Relaxed structures from a DFT study of interstitial H near the interface of amorphous HfO2 on monolayer WS2

They can include metastable forms and reference structures, such as a clean host or a free molecule. Learned potentials proposed many of the starting structures, and made any amorphous part.

A periodic cell (H9Hf46O96S32W16, charge -1), relaxed in r2SCAN+rVV10:
199
Lattice="12.6808 0 0 0 10.9819 0 0 0 19.6542" pbc="T T T"
H 0.155 1.918 0.456
S 1.142 1.378 1.314
S 7.628 1.296 1.525
S 10.813 1.307 1.539
S 6.048 4.027 1.54
S 9.244 4.035 1.519
S 12.41 4.052 1.512
S 1.337 6.8 1.534
S 7.65 6.795 1.511
S 10.84 6.785 1.496
S 12.448 9.532 1.505
S 9.244 9.558 1.538
S 4.427 1.268 1.596
S 2.917 4.03 1.555
S 4.466 6.811 1.568
S 6.057 9.546 1.582
S 2.919 9.601 1.59
W 6.07 0.391 3.137
W 9.224 0.397 3.098
W 12.43 0.399 3.058
W 1.301 3.09 3.061
W 4.49 3.102 3.134
W 7.656 3.131 3.084
W 10.831 3.142 3.09
W 2.9 5.863 3.112
W 6.078 5.873 3.091
W 9.244 5.878 3.063
W 12.422 5.878 3.081
W 1.349 8.622 3.106
W 4.488 8.62 3.145
W 7.657 8.612 3.094
W 10.853 8.617 3.055
W 2.928 0.369 3.259
S 10.824 1.298 4.648
S 12.427 4.05 4.639
S 9.244 4.06 4.645
S 7.672 6.784 4.642
S 10.825 6.791 4.617
S 9.265 9.511 4.611
S 12.425 9.524 4.622
S 1.276 1.298 4.67
S 4.526 1.307 4.746
S 7.662 1.318 4.677
S 2.896 4.032 4.674
S 6.088 4.052 4.658
S 1.318 6.781 4.663
S 4.501 6.763 4.672
S 2.905 9.483 4.736
S 6.097 9.525 4.695
H 8.987 10.109 6.686
H 11.305 7.454 6.912
O 2.479 2.06 7.248
H 8.976 3.416 7.152
O 11.902 10.685 7.299
O 12.029 2.603 7.386
H 6.273 5.448 7.426
O 12.143 7.53 7.387
O 9.14 10.775 7.368
Hf 10.705 1.207 7.526
O 1.579 4.779 7.629
O 6.675 6.321 7.575
O 3.63 6.64 7.647
O 5.318 3.894 7.803
O 4.301 9.807 7.842
O 8.909 2.839 7.934
O 1.901 9.792 7.999
Hf 3.093 0.539 8.331
O 5.161 1.112 8.282
Hf 3.583 4.746 8.27
Hf 1.029 2.87 8.355
O 11.008 5.004 8.367
Hf 12.647 9.302 8.425
O 7.551 8.982 8.497
Hf 0.098 5.84 8.578
Hf 6.582 2.611 8.664
Hf 3.251 8.234 8.66
Hf 5.971 10.223 8.861
O 1.295 7.52 9.09
O 7.49 0.693 9.261
O 1.038 1.131 9.318
Hf 7.188 7.05 9.278
O 10.439 0.745 9.44
O 9.103 6.448 9.435
O 10.697 8.863 9.433
Hf 9.089 10.072 9.414
O 2.982 3.217 9.593
O 7.456 4.437 9.576
Hf 9.591 4.415 9.619
O 5.285 8.097 9.601
O 0.604 4.278 9.934
O 3.687 5.582 10.159
O 3.166 0.2 10.338
O 0.441 9.713 10.383
O 5.942 2.561 10.534
O 12.17 6.561 10.458
O 11.116 3.213 10.59
O 3.053 8.307 10.797
O 5.787 10.587 10.798
O 8.429 8.553 10.868
O 8.55 2.677 11.014
Hf 10.199 7.369 10.956
O 6.497 6.249 11.123
Hf 1.165 0.539 11.206
Hf 0.873 7.94 11.198
Hf 10.302 1.587 11.319
Hf 4.61 6.976 11.328
O 8.867 10.945 11.328
Hf 7.097 1.088 11.438
Hf 2.915 4.031 11.439
O 10.238 5.354 11.397
Hf 6.833 4.186 11.568
Hf 12.184 4.697 11.646
Hf 4.033 10.197 11.87
O 1.503 5.487 11.976
O 1.784 2.328 12.101
O 11.629 8.28 12.146
O 12.035 0.784 12.207
O 4.867 4.303 12.278
O 5.246 8.62 12.503
O 2.075 10.266 12.512
Hf 8.252 9.317 12.778
O 8.189 4.705 13.047
O 9.274 7.414 13.008
O 4.537 0.64 13.071
O 6.85 2.463 13.05
O 1.506 7.917 13.059
O 3.756 6.588 13.176
O 7.136 10.905 13.201
O 9.801 1.724 13.305
O 12.303 3.61 13.379
O 9.949 9.854 13.534
O 2.779 4.062 13.683
O 12.189 6.184 13.669
Hf 1.791 6.107 14.01
Hf 11.176 0.39 14.146
Hf 1.33 2.627 14.147
Hf 11.054 7.969 14.081
O 6.024 5.988 14.209
Hf 8.533 3.046 14.295
Hf 8.058 6.312 14.412
Hf 5.042 7.79 14.36
O 7.196 8.344 14.42
Hf 1.611 9.48 14.403
Hf 5.898 0.915 14.469
Hf 4.637 4.507 14.457
O 12.252 9.617 14.567
O 1.722 0.576 14.675
O 3.563 9.126 14.861
O 4.794 2.541 15.137
Hf 11.564 4.813 15.186
O 9.999 6.199 15.153
O 12.444 1.79 15.349
O 0.942 4.599 15.331
O 1.371 7.564 15.403
O 10.188 3.3 15.469
O 7.817 4.557 15.526
O 3.432 5.847 15.502
O 7.527 1.819 15.554
O 5.716 10.315 15.68
O 10.184 0.568 15.819
O 9.927 8.737 15.89
O 2.277 2.636 16.107
O 11.989 6.584 16.43
O 5.252 7.821 16.391
O 7.862 6.955 16.495
O 5.298 4.539 16.605
Hf 7.091 8.915 16.628
Hf 1.293 0.757 16.718
O 1.648 9.707 16.66
Hf 3.907 9.546 16.872
Hf 11.223 2.124 17.041
Hf 4.241 2.506 17.105
Hf 10.172 7.142 17.132
O 11.833 4.122 17.167
O 8.085 10.557 17.17
O 3.352 0.571 17.293
Hf 1.239 4.032 17.294
Hf 0.832 7.768 17.271
O 12.077 0.163 17.418
Hf 7.212 5.096 17.352
Hf 10.264 10.214 17.368
Hf 7.746 1.583 17.527
Hf 3.817 6.03 17.472
O 3.069 7.951 17.816
O 5.8 1.608 17.92
O 1.634 5.964 17.861
O 11.599 8.502 17.945
O 0.561 2.254 17.995
O 3.254 4.04 18.055
O 9.753 1.308 18.198
O 7.841 3.462 18.155
O 9.178 5.682 18.242
O 5.659 9.467 18.163
O 8.944 8.54 18.262
O 5.684 6.094 18.532
H 5.845 10.314 18.596
H 9.547 4.918 18.702
H 5.84 6.792 19.18
H 8.837 8.435 19.215

A periodic cell (H9Hf46O96S32W16, net moment 1 μB), relaxed in r2SCAN+rVV10:
199
Lattice="12.6808 0 0 0 10.9819 0 0 0 19.6542" pbc="T T T"
H 10.274 10.239 0.357
S 9.395 9.697 1.396
S 1.403 1.396 1.532
S 4.544 1.394 1.545
S 7.699 1.397 1.495
S 10.924 1.415 1.518
S 6.122 4.139 1.523
S 9.32 4.127 1.509
S 12.507 4.129 1.519
S 1.408 6.88 1.519
S 7.705 6.895 1.514
S 10.908 6.858 1.47
S 2.993 9.641 1.535
S 12.531 9.641 1.48
S 2.971 4.135 1.563
S 4.536 6.899 1.567
S 6.136 9.628 1.56
W 9.313 0.488 3.038
W 9.306 5.975 3.047
W 10.923 8.714 3.004
W 2.967 0.479 3.115
W 6.14 0.477 3.098
W 12.493 0.469 3.077
W 1.388 3.217 3.116
W 4.559 3.221 3.113
W 7.724 3.224 3.063
W 10.909 3.236 3.086
W 2.97 5.968 3.118
W 6.139 5.966 3.095
W 12.491 5.969 3.066
W 1.4 8.711 3.076
W 4.553 8.721 3.124
W 7.697 8.695 3.119
S 7.735 1.399 4.632
S 10.874 1.383 4.63
S 9.309 4.152 4.629
S 10.884 6.894 4.588
S 9.339 9.612 4.559
S 12.477 9.603 4.606
S 1.36 1.376 4.663
S 4.56 1.39 4.677
S 2.978 4.136 4.688
S 6.16 4.136 4.654
S 12.477 4.16 4.655
S 1.376 6.888 4.657
S 4.566 6.879 4.677
S 7.736 6.869 4.652
S 2.956 9.624 4.675
S 6.145 9.635 4.691
H 9.031 10.1 6.697
H 11.226 7.441 7.012
O 2.473 2.045 7.245
H 8.998 3.414 7.175
O 12.039 2.579 7.347
O 11.873 10.659 7.283
H 6.271 5.432 7.441
O 12.11 7.516 7.392
O 9.124 10.787 7.367
Hf 10.701 1.198 7.567
O 1.571 4.768 7.627
O 6.682 6.306 7.566
O 3.619 6.627 7.64
O 5.307 3.879 7.798
O 4.288 9.794 7.839
O 8.921 2.815 7.939
O 1.887 9.78 7.986
Hf 3.08 0.525 8.34
O 5.15 1.096 8.278
Hf 3.575 4.733 8.282
Hf 1.02 2.858 8.358
O 10.994 4.985 8.366
Hf 12.633 9.291 8.431
O 7.544 8.971 8.498
Hf 0.085 5.824 8.588
Hf 6.569 2.595 8.675
Hf 3.237 8.22 8.658
Hf 5.959 10.207 8.866
O 1.279 7.513 9.082
O 7.48 0.679 9.267
O 1.017 1.117 9.316
Hf 7.18 7.037 9.28
O 9.093 6.433 9.443
O 10.682 8.847 9.432
Hf 9.075 10.057 9.427
O 10.447 0.722 9.463
O 2.963 3.201 9.595
O 7.449 4.414 9.577
Hf 9.583 4.401 9.633
O 5.275 8.084 9.596
O 0.581 4.263 9.928
O 3.681 5.563 10.166
O 3.147 0.187 10.342
O 0.425 9.703 10.384
O 5.927 2.545 10.54
O 12.163 6.548 10.466
O 11.104 3.193 10.6
O 3.039 8.293 10.792
O 5.77 10.573 10.8
O 8.418 8.54 10.872
O 8.538 2.66 11.029
Hf 10.189 7.354 10.965
O 6.482 6.231 11.12
Hf 1.146 0.528 11.213
Hf 0.861 7.933 11.202
Hf 10.29 1.572 11.345
Hf 4.598 6.967 11.328
O 8.856 10.931 11.337
Hf 7.083 1.072 11.448
O 10.231 5.339 11.405
Hf 2.913 4.005 11.452
Hf 6.823 4.169 11.575
Hf 12.177 4.679 11.657
Hf 4.017 10.187 11.878
O 1.496 5.453 11.981
O 1.769 2.313 12.11
O 12.024 0.765 12.23
O 11.617 8.268 12.155
O 4.858 4.275 12.29
O 5.225 8.605 12.508
O 2.056 10.251 12.516
Hf 8.243 9.302 12.786
O 9.263 7.399 13.014
O 4.521 0.631 13.075
O 6.837 2.447 13.06
O 8.178 4.689 13.055
O 1.493 7.897 13.062
O 3.742 6.566 13.171
O 7.12 10.886 13.206
O 9.789 1.704 13.326
O 12.289 3.588 13.39
O 9.937 9.837 13.553
O 2.769 4.037 13.697
O 12.177 6.16 13.666
Hf 1.78 6.084 14.013
Hf 11.046 7.947 14.088
Hf 11.162 0.37 14.171
Hf 1.316 2.607 14.163
O 6.01 5.967 14.216
Hf 8.521 3.031 14.306
Hf 8.043 6.296 14.415
Hf 5.021 7.766 14.362
O 7.179 8.329 14.42
Hf 1.599 9.464 14.41
Hf 5.884 0.902 14.473
Hf 4.628 4.481 14.462
O 12.238 9.592 14.59
O 1.704 0.557 14.694
O 3.555 9.118 14.865
O 4.778 2.521 15.155
Hf 11.554 4.793 15.189
O 9.982 6.178 15.156
O 0.931 4.578 15.344
O 12.431 1.776 15.374
O 1.376 7.545 15.406
O 10.174 3.285 15.485
O 7.799 4.539 15.536
O 3.428 5.832 15.501
O 7.513 1.802 15.562
O 5.709 10.314 15.701
O 10.168 0.555 15.846
O 9.89 8.726 15.912
O 2.258 2.613 16.133
O 11.973 6.588 16.405
O 5.243 7.812 16.39
O 7.842 6.938 16.498
O 5.279 4.517 16.628
Hf 7.086 8.906 16.617
Hf 1.274 0.739 16.743
O 1.637 9.688 16.672
Hf 3.897 9.528 16.877
Hf 11.21 2.113 17.064
Hf 4.227 2.484 17.122
Hf 10.153 7.122 17.128
O 11.816 4.118 17.182
O 8.072 10.542 17.218
O 3.337 0.55 17.324
Hf 1.219 4.006 17.315
Hf 0.818 7.749 17.266
O 12.06 0.142 17.438
Hf 7.187 5.085 17.354
Hf 10.25 10.195 17.39
Hf 7.736 1.576 17.531
Hf 3.798 6.008 17.471
O 3.064 7.931 17.831
O 5.791 1.595 17.947
O 1.612 5.946 17.871
O 0.536 2.237 18.038
O 11.584 8.474 17.961
O 3.239 4.021 18.079
O 9.735 1.314 18.225
O 7.817 3.457 18.177
O 5.653 9.436 18.176
O 9.157 5.678 18.261
O 8.921 8.506 18.288
O 5.664 6.115 18.542
H 5.853 10.294 18.579
H 9.529 4.887 18.669
H 5.823 6.932 19.031
H 8.744 8.248 19.2

A periodic cell (H9Hf46O96S32W16, charge +1), relaxed in r2SCAN+rVV10:
199
Lattice="12.6808 0 0 0 10.9819 0 0 0 19.6542" pbc="T T T"
S 1.217 1.431 1.542
S 4.376 1.431 1.535
S 7.554 1.43 1.527
S 2.793 4.165 1.55
S 5.966 4.167 1.52
S 9.156 4.159 1.541
S 12.321 4.162 1.539
S 1.225 6.909 1.517
S 4.372 6.928 1.533
S 7.558 6.925 1.507
S 10.733 6.9 1.517
S 2.81 9.678 1.52
S 5.965 9.68 1.544
S 12.321 9.678 1.514
S 10.731 1.438 1.564
S 9.131 9.702 1.554
W 2.798 0.516 3.105
W 5.966 0.521 3.101
W 9.129 0.527 3.111
W 12.32 0.507 3.103
W 1.218 3.253 3.121
W 4.389 3.258 3.1
W 7.553 3.262 3.087
W 10.737 3.269 3.12
W 2.805 6.003 3.097
W 5.973 6.008 3.075
W 9.137 6.006 3.077
W 12.323 6.002 3.09
W 1.227 8.742 3.072
W 7.545 8.747 3.084
W 10.736 8.741 3.064
W 4.385 8.755 3.095
S 5.976 4.189 4.647
S 4.399 6.921 4.65
S 7.554 6.921 4.639
S 10.717 6.917 4.63
S 9.144 9.635 4.615
S 12.323 9.634 4.622
S 1.207 1.413 4.672
S 4.384 1.43 4.669
S 7.54 1.442 4.671
S 10.719 1.422 4.674
S 2.818 4.178 4.673
S 9.132 4.189 4.661
S 12.321 4.195 4.676
S 1.228 6.922 4.654
S 2.797 9.656 4.657
S 5.972 9.665 4.666
H 9.006 10.113 6.713
H 11.252 7.444 6.988
O 2.518 2.062 7.226
H 9.01 3.407 7.162
O 12.058 2.586 7.332
O 11.9 10.682 7.271
H 6.314 5.415 7.43
O 12.135 7.527 7.37
O 9.156 10.785 7.388
Hf 10.718 1.211 7.563
O 1.611 4.774 7.613
O 6.742 6.28 7.555
O 3.663 6.609 7.66
O 5.353 3.872 7.806
O 4.331 9.808 7.818
O 8.947 2.815 7.933
O 1.922 9.802 7.96
Hf 3.128 0.545 8.321
O 5.205 1.097 8.272
Hf 1.044 2.864 8.328
Hf 3.613 4.712 8.282
O 11.028 4.998 8.333
Hf 12.665 9.304 8.393
O 7.6 8.96 8.495
Hf 0.123 5.832 8.562
Hf 3.264 8.239 8.613
Hf 6.62 2.593 8.668
Hf 6.01 10.198 8.844
O 1.308 7.53 9.052
O 7.527 0.67 9.284
O 1.053 1.126 9.295
Hf 7.24 7.018 9.261
O 9.153 6.436 9.437
O 10.736 8.838 9.431
Hf 9.131 10.045 9.428
O 10.481 0.72 9.466
O 2.993 3.178 9.595
O 7.507 4.414 9.576
Hf 9.64 4.407 9.606
O 5.332 8.079 9.556
O 0.584 4.257 9.877
O 3.76 5.508 10.18
O 3.184 0.197 10.329
O 0.451 9.726 10.351
O 5.984 2.541 10.542
O 12.229 6.541 10.469
O 11.142 3.184 10.585
O 3.084 8.304 10.731
O 5.811 10.55 10.782
O 8.478 8.523 10.876
O 8.574 2.651 11.04
Hf 10.253 7.343 10.966
O 6.529 6.218 11.112
Hf 1.182 0.532 11.18
Hf 4.651 6.986 11.249
Hf 0.899 7.966 11.161
Hf 10.327 1.574 11.339
Hf 7.127 1.052 11.431
O 10.285 5.33 11.39
O 8.911 10.914 11.353
Hf 3.021 3.953 11.46
Hf 6.903 4.159 11.573
Hf 12.236 4.657 11.63
Hf 4.061 10.194 11.855
O 1.562 5.349 11.965
O 1.821 2.287 12.11
O 12.059 0.76 12.233
O 11.671 8.277 12.157
O 4.953 4.187 12.323
O 5.234 8.583 12.501
O 2.091 10.226 12.474
Hf 8.301 9.288 12.773
O 4.566 0.663 13.03
O 9.331 7.384 13.028
O 1.582 7.851 12.998
O 6.915 2.426 13.084
O 8.253 4.678 13.086
O 3.802 6.482 13.085
O 7.148 10.851 13.191
O 9.836 1.713 13.329
O 12.346 3.577 13.395
O 12.241 6.149 13.636
O 9.966 9.807 13.619
O 2.843 3.985 13.713
Hf 1.856 6.029 13.952
Hf 1.363 2.576 14.143
Hf 11.133 7.939 14.108
Hf 11.204 0.353 14.152
O 6.094 5.933 14.212
Hf 8.586 3.021 14.335
Hf 5.006 7.672 14.304
Hf 1.665 9.429 14.348
Hf 5.931 0.931 14.421
Hf 4.712 4.436 14.444
Hf 8.12 6.292 14.414
O 7.219 8.313 14.402
O 12.325 9.596 14.539
O 1.754 0.523 14.679
O 3.626 9.118 14.822
O 4.822 2.499 15.175
Hf 11.634 4.827 15.167
O 10.041 6.209 15.197
O 1.006 4.567 15.342
O 1.501 7.505 15.325
O 12.464 1.718 15.372
O 3.553 5.851 15.445
O 10.257 3.318 15.478
O 7.546 1.807 15.603
O 7.905 4.583 15.582
O 5.717 10.38 15.694
O 10.138 0.615 15.8
O 10.185 8.758 16.021
O 2.284 2.553 16.126
O 12.067 6.666 16.34
O 5.294 7.801 16.325
Hf 7.015 8.934 16.49
O 5.374 4.519 16.627
O 7.976 7.073 16.627
Hf 1.286 0.682 16.715
O 1.71 9.638 16.652
Hf 3.932 9.522 16.835
Hf 11.249 2.155 17.023
Hf 4.261 2.398 17.127
O 11.889 4.145 17.172
Hf 10.276 7.111 17.189
Hf 1.088 7.654 17.22
O 3.348 0.511 17.327
Hf 1.286 3.943 17.299
O 12.064 0.049 17.426
Hf 7.271 5.112 17.386
Hf 3.917 5.914 17.442
Hf 10.187 10.327 17.366
O 8.062 10.437 17.359
Hf 7.729 1.573 17.57
O 1.772 5.858 17.83
O 3.168 7.871 17.775
O 5.803 1.531 17.996
O 0.532 2.188 17.997
O 3.321 3.94 18.058
O 5.658 9.385 18.141
O 9.754 1.352 18.181
O 7.79 3.444 18.2
O 9.248 5.637 18.25
O 12.007 8.069 18.285
O 5.732 6.147 18.535
O 9.626 8.6 18.583
H 5.868 10.223 18.579
H 9.621 4.88 18.718
H 5.852 6.988 18.994
H 8.772 8.574 19.024
H 11.89 8.518 19.133

A periodic cell (H9Hf46O96S32W16, charge +1), relaxed in r2SCAN+rVV10:
199
Lattice="12.6808 0 0 0 10.9819 0 0 0 19.6542" pbc="T T T"
S 1.275 1.543 1.539
S 4.432 1.547 1.533
S 7.607 1.546 1.523
S 6.022 4.278 1.527
S 9.211 4.266 1.542
S 12.377 4.268 1.538
S 1.282 7.021 1.51
S 4.429 7.04 1.535
S 7.604 7.027 1.502
S 10.79 7.007 1.503
S 2.868 9.792 1.513
S 6.019 9.796 1.534
S 9.188 9.822 1.53
S 12.383 9.792 1.489
S 10.792 1.554 1.558
S 2.851 4.277 1.552
W 10.8 8.857 3.042
W 2.854 0.628 3.101
W 6.022 0.633 3.097
W 9.188 0.64 3.098
W 12.376 0.613 3.095
W 1.273 3.364 3.12
W 4.445 3.37 3.104
W 7.61 3.373 3.091
W 10.793 3.378 3.123
W 2.861 6.116 3.097
W 6.028 6.119 3.08
W 9.189 6.115 3.071
W 12.381 6.111 3.08
W 1.28 8.857 3.06
W 4.442 8.868 3.09
W 7.602 8.857 3.067
S 1.279 7.038 4.646
S 7.612 7.038 4.636
S 10.774 7.035 4.611
S 9.206 9.745 4.591
S 12.379 9.742 4.612
S 2.851 9.769 4.65
S 1.261 1.521 4.666
S 4.44 1.539 4.669
S 7.6 1.548 4.666
S 10.773 1.523 4.671
S 2.872 4.29 4.676
S 6.032 4.3 4.653
S 9.189 4.302 4.662
S 12.377 4.307 4.676
S 4.452 7.038 4.652
S 6.034 9.775 4.656
H 9.007 10.102 6.714
H 11.265 7.413 6.986
H 9.014 3.378 7.18
O 2.518 2.024 7.253
O 11.89 10.642 7.297
O 12.065 2.556 7.354
H 6.311 5.38 7.431
O 12.14 7.487 7.389
O 9.148 10.769 7.396
Hf 10.722 1.184 7.581
O 1.603 4.733 7.632
O 6.74 6.245 7.559
O 3.659 6.573 7.655
O 5.346 3.834 7.81
O 4.321 9.765 7.835
O 8.951 2.781 7.947
O 1.915 9.754 7.979
Hf 3.115 0.499 8.342
O 5.19 1.057 8.29
Hf 3.606 4.677 8.283
Hf 1.048 2.824 8.358
O 11.023 4.953 8.359
Hf 12.659 9.264 8.419
O 7.586 8.932 8.496
Hf 0.115 5.79 8.579
Hf 3.258 8.191 8.629
Hf 6.606 2.554 8.681
Hf 5.995 10.164 8.862
O 1.307 7.481 9.074
O 7.514 0.636 9.294
O 1.047 1.08 9.315
Hf 7.228 6.993 9.263
O 9.135 6.391 9.441
O 10.721 8.806 9.438
Hf 9.118 10.019 9.43
O 10.474 0.692 9.482
O 2.991 3.151 9.61
O 7.497 4.359 9.591
Hf 9.627 4.36 9.625
O 5.32 8.04 9.57
O 0.592 4.221 9.912
O 3.726 5.494 10.178
O 3.178 0.161 10.351
O 0.45 9.673 10.379
O 12.209 6.507 10.473
O 5.973 2.5 10.557
O 11.132 3.144 10.607
O 3.075 8.268 10.757
O 5.801 10.513 10.803
O 8.46 8.49 10.871
Hf 10.233 7.307 10.956
O 8.569 2.61 11.07
O 6.52 6.177 11.112
Hf 1.174 0.493 11.206
Hf 0.901 7.909 11.185
Hf 4.642 6.942 11.263
Hf 7.119 1.017 11.447
Hf 10.324 1.528 11.364
O 10.269 5.297 11.402
O 8.898 10.878 11.355
Hf 2.976 3.948 11.465
Hf 6.881 4.119 11.584
Hf 12.214 4.627 11.649
Hf 4.046 10.153 11.878
O 1.526 5.364 11.988
O 1.799 2.271 12.117
O 11.655 8.227 12.162
O 12.056 0.719 12.252
O 4.922 4.166 12.32
O 5.226 8.54 12.511
O 2.083 10.202 12.507
Hf 8.287 9.253 12.772
O 9.299 7.348 13.021
O 1.553 7.841 13.042
O 4.556 0.599 13.08
O 6.895 2.383 13.107
O 8.239 4.632 13.087
O 3.769 6.458 13.094
O 7.145 10.817 13.203
O 9.822 1.651 13.362
O 12.315 3.546 13.406
O 9.965 9.782 13.584
O 2.815 3.978 13.717
O 12.223 6.122 13.687
Hf 1.81 6.022 13.993
Hf 11.09 7.903 14.081
Hf 11.194 0.319 14.19
Hf 1.347 2.56 14.157
O 6.065 5.895 14.206
Hf 8.574 2.976 14.345
Hf 4.971 7.634 14.306
Hf 5.935 0.887 14.448
Hf 4.679 4.41 14.449
Hf 8.094 6.238 14.414
O 7.193 8.266 14.402
Hf 1.639 9.415 14.393
O 12.282 9.544 14.598
O 1.751 0.514 14.686
O 3.612 9.084 14.842
O 4.851 2.481 15.183
Hf 11.6 4.749 15.206
O 10.028 6.155 15.181
O 0.979 4.53 15.35
O 12.468 1.715 15.389
O 1.424 7.498 15.382
O 10.22 3.228 15.526
O 3.526 5.848 15.461
O 7.602 1.71 15.627
O 7.857 4.51 15.578
O 5.784 10.315 15.71
O 10.217 0.449 15.896
O 9.951 8.7 15.974
O 2.321 2.568 16.13
O 5.284 7.762 16.34
O 12.042 6.505 16.442
Hf 7.004 8.822 16.474
O 5.34 4.49 16.645
O 7.892 6.951 16.556
Hf 1.363 0.705 16.735
O 1.714 9.648 16.653
Hf 3.915 9.486 16.858
Hf 11.281 2.066 17.084
Hf 4.295 2.432 17.145
O 11.875 4.057 17.196
Hf 10.253 7.09 17.153
O 3.409 0.505 17.325
Hf 1.278 3.951 17.318
Hf 0.931 7.686 17.259
Hf 7.238 5.088 17.381
Hf 10.466 10.114 17.434
O 12.184 0.105 17.475
Hf 3.856 5.937 17.468
Hf 7.807 1.612 17.602
O 8.041 10.37 17.569
O 3.12 7.876 17.8
O 1.704 5.878 17.873
O 11.781 8.452 17.923
O 5.863 1.557 17.982
O 0.606 2.191 18.04
O 3.305 3.96 18.08
O 9.795 1.233 18.238
O 7.856 3.446 18.224
O 9.227 5.636 18.241
O 5.645 9.344 18.15
H 8.105 9.945 18.446
O 5.702 6.122 18.535
O 9.314 8.507 18.527
H 5.824 10.199 18.569
H 9.605 4.863 18.675
H 5.844 6.938 19.033
H 9.597 8.228 19.406
